Relaxed point defects in La3Ni3Bi (Cmcm)

Each is one defect in a periodic cell, named by the atoms that it adds and removes. Nearby atoms may have rearranged, and its site needn't be the most stable one. Unless it was free, the lattice is the bulk crystal's, which may come from another functional.

One La vacancy (Bi10La29Ni30), relaxed in r2SCAN+rVV10:
69
Lattice="0 -10.4802 0 -10.5545 5.2401 0 0 0 -14.3988" pbc="T T T"
Bi -2.031 -5.253 -14.315
Bi -8.561 -0.054 -14.321
La -4.251 -7.381 -12.913
La -6.326 -2.145 -12.872
Ni -4.263 -4.181 -12.816
Ni -0.02 -4.135 -12.755
La -2.021 -2.004 -12.779
Ni -6.412 1.048 -12.813
Ni -2.23 1.05 -12.843
La -8.617 3.346 -12.716
La -10.496 -2.568 -12.624
La -8.452 0.233 -10.85
Ni -2.093 -8.171 -10.83
La -6.329 -5.12 -10.814
La -2.074 -5.05 -10.826
Ni -8.449 -3.034 -10.753
Ni -4.163 -2.836 -10.842
La -4.259 0.198 -10.826
Ni -6.301 2.376 -10.829
Ni -10.499 2.541 -10.784
Ni -9.643 -5.471 -10.557
Ni -4.199 -4.219 -8.884
La -10.473 -2.388 -8.882
La -1.93 -2.003 -8.894
Ni -10.524 1.023 -8.885
Ni -8.38 -4.389 -8.813
La -6.31 -2.192 -8.779
Ni -6.305 1.015 -8.846
Ni -2.137 1.038 -8.839
La -8.451 3.17 -8.776
La -4.163 -7.413 -8.738
Bi -2.032 -5.226 -7.296
Bi -8.45 -0.024 -7.288
Bi -6.274 -5.233 -7.21
Bi -4.198 -0.033 -7.229
Bi -10.532 -5.234 -7.142
La -2.089 -8.282 -5.741
La -8.409 -3.052 -5.721
La -4.154 -3.07 -5.732
Ni -10.532 -1.026 -5.664
La -10.532 2.174 -5.72
La -6.325 2.156 -5.727
Ni -8.399 -6.274 -5.607
Ni -4.163 -6.294 -5.642
Ni -6.314 -1.042 -5.64
Ni -2.102 -1.018 -5.607
Ni -4.238 -7.528 -3.588
Ni -0.01 -7.542 -3.635
La -6.322 -5.414 -3.606
La -2.094 -5.403 -3.612
Ni -2.133 -2.382 -3.614
Ni -6.331 -2.327 -3.609
La -4.241 -0.165 -3.598
La -0.028 -0.153 -3.636
La -8.458 -0.147 -3.622
Ni -8.431 2.875 -3.609
Ni -8.472 -6.229 -1.636
Ni -0.034 -6.241 -1.61
La -8.489 -3.04 -1.606
Ni -6.398 -1.05 -1.572
Ni -2.15 -1.014 -1.633
La -2.159 -8.26 -1.489
Ni -4.289 -6.27 -1.535
La -4.216 -3.093 -1.472
La -0.026 -3.055 -1.519
La -6.429 2.175 -1.441
Bi -0.07 0.009 -0.161
Bi -6.394 -5.201 -0.003
Bi -4.278 -0.014 -0.025

One Ni vacancy (Bi10La30Ni29), relaxed in r2SCAN+rVV10:
69
Lattice="0 -10.4802 0 -10.5545 5.2401 0 0 0 -14.3988" pbc="T T T"
Bi -6.329 -5.239 -14.383
Bi -2.092 -5.232 -14.396
Bi -8.463 0.008 -14.396
Bi -4.226 0.001 -14.383
La 0 -7.455 -12.911
La -4.208 -7.405 -12.87
La -6.347 -2.165 -12.87
La -2.121 -2.156 -12.871
La -8.433 3.084 -12.871
Ni -8.447 -4.225 -12.81
Ni -4.171 -4.201 -12.801
Ni -6.384 1.039 -12.801
Ni -2.108 1.015 -12.81
La 0 -10.305 -10.807
Ni -2.109 -8.112 -10.809
La -6.317 -5.07 -10.793
La -2.117 -5.087 -10.784
Ni -8.445 -2.872 -10.809
Ni -4.216 -2.876 -10.801
Ni 0 -2.797 -10.755
La -8.437 0.153 -10.784
La -4.238 0.171 -10.793
Ni -6.339 2.364 -10.801
Ni 0 -4.271 -8.866
Ni -8.431 -4.211 -8.803
Ni -4.203 -4.241 -8.811
Ni -6.352 0.999 -8.811
Ni -2.123 1.029 -8.803
La -4.235 -7.423 -8.71
La 0 -7.417 -8.736
La -6.319 -2.182 -8.71
La -2.114 -2.181 -8.735
La -8.44 3.059 -8.735
Bi -6.329 -5.248 -7.196
Bi -2.108 -5.247 -7.204
Bi -8.446 -0.007 -7.204
Bi -4.226 -0.008 -7.196
Bi 0 -0.004 -7.213
La -2.115 -8.316 -5.691
La -8.439 -3.076 -5.691
La -4.209 -3.071 -5.67
La 0 -3.069 -5.698
La -6.345 2.169 -5.67
Ni -8.441 -6.265 -5.607
Ni -4.217 -6.279 -5.603
Ni 0 -6.282 -5.61
Ni -6.338 -1.039 -5.603
Ni -2.114 -1.025 -5.607
Ni -4.242 -7.583 -3.583
Ni 0 -7.59 -3.601
La -6.325 -5.408 -3.587
La -2.115 -5.423 -3.6
Ni -2.101 -2.361 -3.606
Ni -6.313 -2.343 -3.583
La -8.44 -0.183 -3.6
La -4.23 -0.168 -3.587
La 0 -0.15 -3.615
Ni -8.454 2.879 -3.606
Ni -8.433 -6.268 -1.601
Ni -4.173 -6.259 -1.564
Ni 0 -6.286 -1.585
La 0 -3.064 -1.603
Ni -6.382 -1.018 -1.564
Ni -2.121 -1.028 -1.601
La -2.121 -8.313 -1.515
La -8.434 -3.073 -1.515
La -4.211 -3.068 -1.499
La -6.344 2.172 -1.499
Bi 0 -0.036 -0.012

One Bi vacancy (Bi9La30Ni30), relaxed in r2SCAN+rVV10:
69
Lattice="0 -10.4802 0 -10.5545 5.2401 0 0 0 -14.3988" pbc="T T T"
La -2.096 -2.047 -12.977
La -8.458 3.193 -12.977
La 0 -7.455 -12.874
La -4.165 -7.434 -12.872
Ni -8.405 -4.266 -12.876
Ni 0 -4.058 -12.881
La -6.39 -2.194 -12.872
Ni -2.149 0.974 -12.876
Ni -4.152 -4.137 -12.827
Ni -6.402 1.103 -12.827
Ni 0 -2.798 -10.854
La 0 -10.336 -10.774
Ni -2.086 -8.181 -10.842
La -6.302 -5.104 -10.808
La -2.086 -4.992 -10.845
Ni -8.469 -2.941 -10.842
Ni -4.236 -2.87 -10.814
La -4.252 0.136 -10.808
La -8.468 0.248 -10.845
Ni -6.318 2.371 -10.814
La 0 -7.422 -8.758
Ni -8.428 -4.244 -8.81
Ni -4.201 -4.196 -8.813
Ni 0 -4.158 -8.845
Ni -6.354 1.044 -8.813
Ni -2.126 0.996 -8.81
La -4.186 -7.42 -8.725
La -6.368 -2.18 -8.725
La -2.121 -2.148 -8.715
La -8.434 3.092 -8.715
Bi -6.298 -5.24 -7.199
Bi -2.084 -5.24 -7.199
Bi -8.47 0 -7.199
Bi -4.256 0 -7.199
Bi 0 0 -7.199
La -2.121 -8.332 -5.684
La -8.434 -3.092 -5.684
La -4.186 -3.06 -5.673
La -6.368 2.18 -5.673
Ni -4.201 -6.285 -5.585
Ni 0 -6.322 -5.554
Ni -8.428 -6.236 -5.589
La 0 -3.058 -5.641
Ni -6.354 -1.044 -5.585
Ni -2.126 -0.996 -5.589
Ni -4.236 -7.611 -3.584
La -2.086 -5.488 -3.554
La -6.302 -5.376 -3.59
Ni -6.318 -2.371 -3.584
Ni -2.086 -2.299 -3.557
La -8.468 -0.248 -3.554
La -4.252 -0.136 -3.59
La 0 -0.144 -3.625
Ni -8.469 2.941 -3.557
Ni 0 -7.682 -3.545
Ni -4.152 -6.343 -1.572
Ni -6.402 -1.103 -1.572
Ni 0 -6.422 -1.518
Ni -8.405 -6.215 -1.522
La -4.165 -3.047 -1.527
La 0 -3.026 -1.525
Ni -2.149 -0.974 -1.522
La -6.39 2.194 -1.527
La -2.096 -8.433 -1.422
La -8.458 -3.193 -1.422
Bi -6.213 -5.24 0
Bi -2.084 -5.24 0
Bi -8.47 0 0
Bi -4.342 0 0
